Relaxed crystal structures

Mg4CdSe5 (R3m), relaxed in r2SCAN+rVV10:
{"group": "R3m", "cell": {"a": 4.217, "c": 51.621}, "sites": [["Mg", "3a", 0, 0, 0], ["Mg", "3a", 0, 0, 0.2015], ["Mg", "3a", 0, 0, 0.3993], ["Mg", "3a", 0, 0, 0.6007], ["Cd", "3a", 0, 0, 0.7996], ["Se", "3a", 0, 0, 0.1519], ["Se", "3a", 0, 0, 0.3496], ["Se", "3a", 0, 0, 0.5509], ["Se", "3a", 0, 0, 0.7485], ["Se", "3a", 0, 0, 0.9503]]}

Mg4ZnS5 (R3m), relaxed in r2SCAN+rVV10:
{"group": "R3m", "cell": {"a": 3.95, "c": 48.512}, "sites": [["Mg", "3a", 0, 0, 0], ["Mg", "3a", 0, 0, 0.1979], ["Mg", "3a", 0, 0, 0.4011], ["Mg", "3a", 0, 0, 0.5989], ["Zn", "3a", 0, 0, 0.7994], ["S", "3a", 0, 0, 0.1475], ["S", "3a", 0, 0, 0.3507], ["S", "3a", 0, 0, 0.5485], ["S", "3a", 0, 0, 0.7514], ["S", "3a", 0, 0, 0.9496]]}

Ca4ZnSe5 (R3m), relaxed in r2SCAN+rVV10:
{"group": "R3m", "cell": {"a": 4.448, "c": 56.257}, "sites": [["Ca", "3a", 0, 0, 0], ["Ca", "3a", 0, 0, 0.1939], ["Ca", "3a", 0, 0, 0.4031], ["Ca", "3a", 0, 0, 0.5969], ["Zn", "3a", 0, 0, 0.7982], ["Se", "3a", 0, 0, 0.1433], ["Se", "3a", 0, 0, 0.353], ["Se", "3a", 0, 0, 0.5468], ["Se", "3a", 0, 0, 0.7551], ["Se", "3a", 0, 0, 0.9499]]}

Ca4ZnSe5 (R3m), relaxed in HSEsol:
{"group": "R3m", "cell": {"a": 4.438, "c": 56.08}, "sites": [["Ca", "3a", 0, 0, 0], ["Ca", "3a", 0, 0, 0.1939], ["Ca", "3a", 0, 0, 0.4031], ["Ca", "3a", 0, 0, 0.5969], ["Zn", "3a", 0, 0, 0.7981], ["Se", "3a", 0, 0, 0.1433], ["Se", "3a", 0, 0, 0.3529], ["Se", "3a", 0, 0, 0.5468], ["Se", "3a", 0, 0, 0.755], ["Se", "3a", 0, 0, 0.9498]]}

Mg4ZnTe5 (R3m), relaxed in r2SCAN+rVV10:
{"group": "R3m", "cell": {"a": 4.496, "c": 55.392}, "sites": [["Mg", "3a", 0, 0, 0], ["Mg", "3a", 0, 0, 0.1977], ["Mg", "3a", 0, 0, 0.4012], ["Mg", "3a", 0, 0, 0.5988], ["Zn", "3a", 0, 0, 0.7996], ["Te", "3a", 0, 0, 0.1473], ["Te", "3a", 0, 0, 0.3509], ["Te", "3a", 0, 0, 0.5485], ["Te", "3a", 0, 0, 0.7518], ["Te", "3a", 0, 0, 0.9497]]}
